Relaxed structures from a DFT study of CH3CH2CH2C adsorbed on Si-terminated CoSi2(111)

They can include metastable forms and reference structures, such as a clean host or a free molecule. Learned potentials proposed many of the starting structures, and made any amorphous part.

A slab (C4Co36H7Si72), relaxed in rev-vdW-DF2 with the first 54 atoms held:
119
Lattice="11.3475 0 0 -5.6737 9.8272 0 0 0 27.5" pbc="T T F"
Si 0 2.184 6
Si 3.783 2.184 6
Si 7.565 2.184 6
Si -1.891 5.46 6
Si 1.891 5.46 6
Si 5.674 5.46 6
Si -3.782 8.735 6
Si 0 8.735 6
Si 3.783 8.735 6
Co 1.891 1.092 6.772
Co 5.674 1.092 6.772
Co 9.456 1.092 6.772
Co 0 4.368 6.772
Co 3.783 4.368 6.772
Co 7.565 4.368 6.772
Co -1.891 7.643 6.772
Co 1.891 7.643 6.772
Co 5.674 7.643 6.772
Si 0 0 7.544
Si 3.783 0 7.544
Si 7.565 0 7.544
Si -1.891 3.276 7.544
Si 1.891 3.276 7.544
Si 5.674 3.276 7.544
Si -3.783 6.552 7.544
Si 0 6.552 7.544
Si 3.783 6.552 7.544
Si 1.891 1.092 9.088
Si 5.674 1.092 9.088
Si 9.456 1.092 9.088
Si 0 4.368 9.088
Si 3.783 4.368 9.088
Si 7.565 4.368 9.088
Si -1.891 7.643 9.088
Si 1.891 7.643 9.088
Si 5.674 7.643 9.088
Co 0 0 9.861
Co 3.783 0 9.861
Co 7.565 0 9.861
Co -1.891 3.276 9.861
Co 1.891 3.276 9.861
Co 5.674 3.276 9.861
Co -3.783 6.552 9.861
Co 0 6.552 9.861
Co 3.783 6.552 9.861
Si 0 2.184 10.633
Si 3.783 2.184 10.633
Si 7.565 2.184 10.633
Si -1.891 5.46 10.633
Si 1.891 5.46 10.633
Si 5.674 5.46 10.633
Si -3.782 8.735 10.633
Si 0 8.735 10.633
Si 3.783 8.735 10.633
Si 7.594 0 12.195
Si -1.867 3.264 12.191
Si 1.921 3.264 12.188
Si 5.702 3.265 12.176
Si -3.757 6.532 12.191
Si 0.02 6.532 12.193
Si 3.82 6.533 12.196
Si -5.645 9.813 12.189
Si -1.86 9.81 12.188
Co 0.026 2.172 12.931
Co 3.812 2.17 12.934
Co -1.875 5.441 12.948
Co 1.915 5.448 12.936
Co -3.756 8.721 12.934
Co 0.028 8.719 12.933
Co 3.811 8.724 12.933
Co 7.586 2.19 12.958
Co 5.708 5.437 12.96
Si 1.906 1.079 13.7
Si 5.692 1.081 13.703
Si 9.473 1.082 13.708
Si 0.018 4.356 13.715
Si 3.801 4.351 13.703
Si -1.871 7.632 13.714
Si 1.916 7.634 13.709
Si 5.693 7.63 13.712
Si 7.588 4.361 13.768
Si 0.027 2.175 15.236
Si 3.764 2.156 15.228
Si 1.912 5.451 15.248
Si -3.76 8.737 15.239
Si 0.022 8.73 15.245
Si 7.569 2.199 15.264
Si -1.884 5.447 15.268
Si 5.703 5.433 15.266
Si 3.811 8.732 15.252
Co 1.898 1.081 16.013
Co 5.68 1.096 16.003
Co 9.464 1.098 16.008
Co 3.804 4.346 16.003
Co 0.015 4.372 16.02
Co -1.863 7.633 16.02
Co 1.912 7.638 16.017
Co 5.697 7.625 16.015
Co 7.606 4.382 16.239
Si -1.804 3.237 16.707
Si 1.896 3.273 16.678
Si 3.795 6.546 16.679
Si -3.758 6.633 16.712
Si 0.029 6.558 16.697
Si -1.881 9.817 16.675
Si 1.902 9.823 16.67
Si 5.674 9.818 16.695
Si 5.578 3.207 16.807
C 6.899 3.968 17.841
H 4.827 2.427 19.32
C 7.167 4.119 19.28
H 8.222 4.409 19.443
H 6.558 4.984 19.624
H 7.298 1.997 19.706
C 6.807 2.885 20.14
C 5.309 2.642 20.288
H 4.806 3.519 20.724
H 5.117 1.779 20.941
H 7.257 3.037 21.134

A slab (C4Co36H7Si72), relaxed in rev-vdW-DF2 with the first 54 atoms held:
119
Lattice="11.3475 0 0 -5.6737 9.8272 0 0 0 27.5" pbc="T T F"
Si 0 2.184 6
Si 3.783 2.184 6
Si 7.565 2.184 6
Si -1.891 5.46 6
Si 1.891 5.46 6
Si 5.674 5.46 6
Si -3.782 8.735 6
Si 0 8.735 6
Si 3.783 8.735 6
Co 1.891 1.092 6.772
Co 5.674 1.092 6.772
Co 9.456 1.092 6.772
Co 0 4.368 6.772
Co 3.783 4.368 6.772
Co 7.565 4.368 6.772
Co -1.891 7.643 6.772
Co 1.891 7.643 6.772
Co 5.674 7.643 6.772
Si 0 0 7.544
Si 3.783 0 7.544
Si 7.565 0 7.544
Si -1.891 3.276 7.544
Si 1.891 3.276 7.544
Si 5.674 3.276 7.544
Si -3.783 6.552 7.544
Si 0 6.552 7.544
Si 3.783 6.552 7.544
Si 1.891 1.092 9.088
Si 5.674 1.092 9.088
Si 9.456 1.092 9.088
Si 0 4.368 9.088
Si 3.783 4.368 9.088
Si 7.565 4.368 9.088
Si -1.891 7.643 9.088
Si 1.891 7.643 9.088
Si 5.674 7.643 9.088
Co 0 0 9.861
Co 3.783 0 9.861
Co 7.565 0 9.861
Co -1.891 3.276 9.861
Co 1.891 3.276 9.861
Co 5.674 3.276 9.861
Co -3.783 6.552 9.861
Co 0 6.552 9.861
Co 3.783 6.552 9.861
Si 0 2.184 10.633
Si 3.783 2.184 10.633
Si 7.565 2.184 10.633
Si -1.891 5.46 10.633
Si 1.891 5.46 10.633
Si 5.674 5.46 10.633
Si -3.782 8.735 10.633
Si 0 8.735 10.633
Si 3.783 8.735 10.633
Si -1.868 3.259 12.187
Si 1.919 3.258 12.187
Si 5.702 3.273 12.196
Si -3.759 6.537 12.175
Si 0.026 6.54 12.188
Si 3.815 6.537 12.189
Si -5.645 9.805 12.19
Si -1.876 9.804 12.196
Si 1.926 9.808 12.194
Co 0.023 2.167 12.931
Co 3.806 2.17 12.933
Co 7.59 2.168 12.937
Co -1.87 5.447 12.931
Co 1.917 5.446 12.93
Co 0.027 8.723 12.935
Co 3.816 8.716 12.95
Co 5.702 5.461 12.96
Co -3.769 8.708 12.961
Si 1.912 1.077 13.709
Si 5.691 1.082 13.711
Si 9.477 1.079 13.716
Si 0.024 4.353 13.7
Si 3.805 4.356 13.709
Si 7.59 4.359 13.709
Si -1.87 7.627 13.706
Si 1.913 7.631 13.713
Si 5.691 7.633 13.769
Si 0.015 2.179 15.236
Si 7.582 2.177 15.249
Si -1.839 5.427 15.225
Si 1.899 5.445 15.234
Si 0.014 8.724 15.246
Si 3.793 2.177 15.253
Si 5.705 5.469 15.266
Si -3.782 8.698 15.27
Si 3.813 8.717 15.269
Co 1.901 1.067 16.008
Co 5.69 1.084 16.019
Co 9.464 1.075 16.022
Co 0.026 4.351 16.01
Co 3.806 4.369 16.01
Co 7.592 4.372 16.01
Co -1.882 7.618 16.006
Co 1.907 7.645 16.017
Co 5.661 7.641 16.245
Si 7.561 0.001 16.701
Si 0.005 0.073 16.715
Si -1.874 3.261 16.68
Si 1.915 3.259 16.691
Si 5.687 3.269 16.677
Si 0.019 6.544 16.677
Si 3.713 6.507 16.707
Si -1.876 9.821 16.668
Si -3.649 6.483 16.837
C 6.319 7.19 17.85
H -3.179 8.908 19.165
C 5.964 7.164 19.278
H 5.481 6.173 19.438
H 5.181 7.915 19.498
H -3.449 6.543 20.012
C -4.199 7.316 20.247
C -3.57 8.704 20.175
H -4.308 9.488 20.408
H -2.735 8.804 20.883
H 6.789 7.114 21.27

A slab (C4Co36H7Si72), relaxed in rev-vdW-DF2 with the first 54 atoms held:
119
Lattice="11.3475 0 0 -5.6737 9.8272 0 0 0 27.5" pbc="T T F"
Si 0 2.184 6
Si 3.783 2.184 6
Si 7.565 2.184 6
Si -1.891 5.46 6
Si 1.891 5.46 6
Si 5.674 5.46 6
Si -3.782 8.735 6
Si 0 8.735 6
Si 3.783 8.735 6
Co 1.891 1.092 6.772
Co 5.674 1.092 6.772
Co 9.456 1.092 6.772
Co 0 4.368 6.772
Co 3.783 4.368 6.772
Co 7.565 4.368 6.772
Co -1.891 7.643 6.772
Co 1.891 7.643 6.772
Co 5.674 7.643 6.772
Si 0 0 7.544
Si 3.783 0 7.544
Si 7.565 0 7.544
Si -1.891 3.276 7.544
Si 1.891 3.276 7.544
Si 5.674 3.276 7.544
Si -3.783 6.552 7.544
Si 0 6.552 7.544
Si 3.783 6.552 7.544
Si 1.891 1.092 9.088
Si 5.674 1.092 9.088
Si 9.456 1.092 9.088
Si 0 4.368 9.088
Si 3.783 4.368 9.088
Si 7.565 4.368 9.088
Si -1.891 7.643 9.088
Si 1.891 7.643 9.088
Si 5.674 7.643 9.088
Co 0 0 9.861
Co 3.783 0 9.861
Co 7.565 0 9.861
Co -1.891 3.276 9.861
Co 1.891 3.276 9.861
Co 5.674 3.276 9.861
Co -3.783 6.552 9.861
Co 0 6.552 9.861
Co 3.783 6.552 9.861
Si 0 2.184 10.633
Si 3.783 2.184 10.633
Si 7.565 2.184 10.633
Si -1.891 5.46 10.633
Si 1.891 5.46 10.633
Si 5.674 5.46 10.633
Si -3.782 8.735 10.633
Si 0 8.735 10.633
Si 3.783 8.735 10.633
Si -1.868 3.26 12.177
Si 1.926 3.264 12.178
Si 5.705 3.258 12.194
Si 0.028 6.531 12.192
Si 3.838 6.53 12.198
Si 7.569 6.53 12.197
Si -5.643 9.815 12.189
Si -1.866 9.817 12.193
Si 1.927 9.812 12.191
Co 0.025 2.171 12.926
Co 3.807 2.177 12.945
Co 7.594 2.172 12.946
Co -1.897 5.445 12.928
Co 1.946 5.45 12.927
Co -3.761 8.722 12.936
Co 0.025 8.725 12.938
Co 3.817 8.72 12.939
Co 5.701 5.419 12.993
Si 1.906 1.083 13.703
Si 5.694 1.086 13.71
Si 9.485 1.082 13.709
Si 0.022 4.37 13.651
Si -1.88 7.629 13.704
Si 1.922 7.633 13.705
Si 5.696 7.624 13.724
Si 3.792 4.343 13.771
Si 7.597 4.339 13.773
Si 7.571 2.149 15.249
Si 0.023 2.229 15.21
Si -1.889 5.457 15.241
Si 1.939 5.458 15.241
Si 0.026 8.755 15.244
Si 3.822 2.154 15.255
Si 5.701 5.375 15.324
Si -3.772 8.739 15.254
Si 3.828 8.742 15.258
Co 0.023 4.536 15.935
Co 1.896 1.114 16.001
Co 5.698 1.084 16.024
Co 9.493 1.119 16.01
Co -1.895 7.644 16.007
Co 1.945 7.648 16.008
Co 5.701 7.591 16.026
Co 3.712 4.29 16.124
Co 7.693 4.28 16.129
Si 0.025 6.669 16.622
Si 5.69 3.27 16.749
Si -3.758 6.523 16.71
Si 3.795 6.527 16.702
Si -5.654 9.802 16.673
Si -1.901 9.819 16.69
Si 1.934 9.818 16.687
Si -1.635 3.196 16.972
Si 1.688 3.2 16.951
C 0.03 3.804 17.768
C 0.021 4.552 19.082
H -0.815 5.28 19.091
H 0.954 5.144 19.183
H 1.078 1.927 19.661
H -1.075 3.084 20.226
C -0.121 3.634 20.311
C 1.032 2.651 20.488
H 2 3.178 20.525
H -0.206 4.275 21.204
H 0.925 2.083 21.423

A slab (C4Co36H7Si72), relaxed in rev-vdW-DF2 with the first 54 atoms held:
119
Lattice="11.3475 0 0 -5.6737 9.8272 0 0 0 27.5" pbc="T T F"
Si 0 2.184 6
Si 3.783 2.184 6
Si 7.565 2.184 6
Si -1.891 5.46 6
Si 1.891 5.46 6
Si 5.674 5.46 6
Si -3.782 8.735 6
Si 0 8.735 6
Si 3.783 8.735 6
Co 1.891 1.092 6.772
Co 5.674 1.092 6.772
Co 9.456 1.092 6.772
Co 0 4.368 6.772
Co 3.783 4.368 6.772
Co 7.565 4.368 6.772
Co -1.891 7.643 6.772
Co 1.891 7.643 6.772
Co 5.674 7.643 6.772
Si 0 0 7.544
Si 3.783 0 7.544
Si 7.565 0 7.544
Si -1.891 3.276 7.544
Si 1.891 3.276 7.544
Si 5.674 3.276 7.544
Si -3.783 6.552 7.544
Si 0 6.552 7.544
Si 3.783 6.552 7.544
Si 1.891 1.092 9.088
Si 5.674 1.092 9.088
Si 9.456 1.092 9.088
Si 0 4.368 9.088
Si 3.783 4.368 9.088
Si 7.565 4.368 9.088
Si -1.891 7.643 9.088
Si 1.891 7.643 9.088
Si 5.674 7.643 9.088
Co 0 0 9.861
Co 3.783 0 9.861
Co 7.565 0 9.861
Co -1.891 3.276 9.861
Co 1.891 3.276 9.861
Co 5.674 3.276 9.861
Co -3.783 6.552 9.861
Co 0 6.552 9.861
Co 3.783 6.552 9.861
Si 0 2.184 10.633
Si 3.783 2.184 10.633
Si 7.565 2.184 10.633
Si -1.891 5.46 10.633
Si 1.891 5.46 10.633
Si 5.674 5.46 10.633
Si -3.782 8.735 10.633
Si 0 8.735 10.633
Si 3.783 8.735 10.633
Si -1.863 3.277 12.196
Si 1.92 3.263 12.189
Si 5.706 3.26 12.188
Si -3.754 6.542 12.176
Si 0.024 6.54 12.191
Si 3.813 6.54 12.188
Si -5.636 9.809 12.196
Si -1.866 9.809 12.191
Si 1.911 9.807 12.194
Co 0.028 2.174 12.932
Co 3.809 2.171 12.932
Co 7.594 2.167 12.932
Co 1.917 5.449 12.93
Co 5.703 5.447 12.934
Co 0.016 8.718 12.948
Co 3.808 8.723 12.937
Co -1.871 5.466 12.959
Co -3.748 8.713 12.96
Si 1.91 1.08 13.71
Si 5.694 1.081 13.712
Si 9.481 1.083 13.708
Si 0.017 4.359 13.707
Si 3.798 4.356 13.7
Si 7.583 4.356 13.704
Si 1.909 7.633 13.715
Si 5.694 7.627 13.707
Si -1.868 7.638 13.768
Si 0.029 2.182 15.25
Si 3.805 2.189 15.237
Si 7.587 2.182 15.243
Si 5.656 5.435 15.228
Si 1.918 5.453 15.235
Si 3.806 8.725 15.249
Si -1.889 5.48 15.268
Si -3.755 8.709 15.266
Si 0.008 8.724 15.269
Co 1.914 1.077 16.012
Co 5.703 1.084 16.017
Co 9.477 1.085 16.014
Co 0.006 4.376 16.006
Co 3.788 4.358 16.012
Co 7.573 4.376 16.006
Co 1.907 7.649 16.022
Co 5.698 7.621 16.009
Co -1.854 7.663 16.241
Si 7.594 0.008 16.695
Si 3.809 0.088 16.704
Si -1.879 3.269 16.661
Si 1.89 3.269 16.694
Si 5.684 3.268 16.674
Si 0.087 6.517 16.71
Si 3.786 6.548 16.679
Si -5.66 9.823 16.679
Si 7.47 6.473 16.835
C -2.58 7.324 17.846
H -1.98 4.877 19.173
C -2.426 7.653 19.273
H -3.054 8.559 19.43
H -1.388 7.97 19.489
H 7.435 6.271 20.014
C -1.967 5.322 20.181
C -2.871 6.55 20.248
H -0.922 5.585 20.413
H -2.288 4.549 20.893
H -2.872 6.966 21.268

A slab (C4Co36H7Si72), relaxed in rev-vdW-DF2 with the first 54 atoms held:
119
Lattice="11.3475 0 0 -5.6737 9.8272 0 0 0 27.5" pbc="T T F"
Si 0 2.184 6
Si 3.783 2.184 6
Si 7.565 2.184 6
Si -1.891 5.46 6
Si 1.891 5.46 6
Si 5.674 5.46 6
Si -3.782 8.735 6
Si 0 8.735 6
Si 3.783 8.735 6
Co 1.891 1.092 6.772
Co 5.674 1.092 6.772
Co 9.456 1.092 6.772
Co 0 4.368 6.772
Co 3.783 4.368 6.772
Co 7.565 4.368 6.772
Co -1.891 7.643 6.772
Co 1.891 7.643 6.772
Co 5.674 7.643 6.772
Si 0 0 7.544
Si 3.783 0 7.544
Si 7.565 0 7.544
Si -1.891 3.276 7.544
Si 1.891 3.276 7.544
Si 5.674 3.276 7.544
Si -3.783 6.552 7.544
Si 0 6.552 7.544
Si 3.783 6.552 7.544
Si 1.891 1.092 9.088
Si 5.674 1.092 9.088
Si 9.456 1.092 9.088
Si 0 4.368 9.088
Si 3.783 4.368 9.088
Si 7.565 4.368 9.088
Si -1.891 7.643 9.088
Si 1.891 7.643 9.088
Si 5.674 7.643 9.088
Co 0 0 9.861
Co 3.783 0 9.861
Co 7.565 0 9.861
Co -1.891 3.276 9.861
Co 1.891 3.276 9.861
Co 5.674 3.276 9.861
Co -3.783 6.552 9.861
Co 0 6.552 9.861
Co 3.783 6.552 9.861
Si 0 2.184 10.633
Si 3.783 2.184 10.633
Si 7.565 2.184 10.633
Si -1.891 5.46 10.633
Si 1.891 5.46 10.633
Si 5.674 5.46 10.633
Si -3.782 8.735 10.633
Si 0 8.735 10.633
Si 3.783 8.735 10.633
Si -1.867 3.261 12.175
Si 1.918 3.264 12.188
Si 5.706 3.261 12.189
Si -3.754 6.53 12.189
Si 0.016 6.528 12.195
Si 3.817 6.531 12.194
Si -5.65 9.809 12.188
Si -1.862 9.81 12.187
Si 1.919 9.824 12.196
Co 0.022 2.171 12.931
Co 3.808 2.17 12.931
Co 1.919 5.447 12.936
Co 5.707 5.44 12.949
Co -3.758 8.719 12.932
Co 0.024 8.721 12.935
Co 3.807 8.718 12.936
Co 7.593 2.186 12.959
Co -1.878 5.433 12.959
Si 1.916 1.077 13.7
Si 5.697 1.08 13.71
Si 9.481 1.082 13.705
Si 0.021 4.35 13.705
Si 3.805 4.355 13.715
Si -1.87 7.628 13.711
Si 1.909 7.633 13.713
Si 5.695 7.63 13.715
Si 7.582 4.358 13.769
Si 0.054 2.152 15.225
Si 3.793 2.171 15.236
Si 1.908 5.449 15.247
Si -3.767 8.732 15.237
Si 3.799 8.726 15.247
Si 7.596 2.196 15.266
Si -1.886 5.428 15.265
Si 5.706 5.442 15.269
Si 0.012 8.727 15.255
Co 1.918 1.076 16.012
Co 5.698 1.093 16.01
Co 9.483 1.093 16.005
Co 0.013 4.344 16.004
Co 3.802 4.369 16.02
Co -1.881 7.62 16.013
Co 1.907 7.634 16.021
Co 5.682 7.627 16.02
Co 7.558 4.374 16.242
Si 5.612 3.231 16.711
Si 1.912 3.269 16.678
Si 0.013 6.542 16.677
Si -3.777 6.627 16.715
Si 3.779 6.553 16.703
Si -5.658 9.812 16.678
Si -1.866 9.812 16.691
Si 1.906 9.82 16.677
Si -1.764 3.204 16.81
C 8.256 3.955 17.845
H -1.021 2.405 19.321
C 7.985 4.094 19.284
H 6.93 4.383 19.447
H -2.754 4.957 19.636
H 7.854 1.969 19.693
C 8.343 2.854 20.136
C -1.507 2.61 20.288
H -1.006 3.484 20.734
H 10.03 1.741 20.933
H 7.888 2.998 21.129
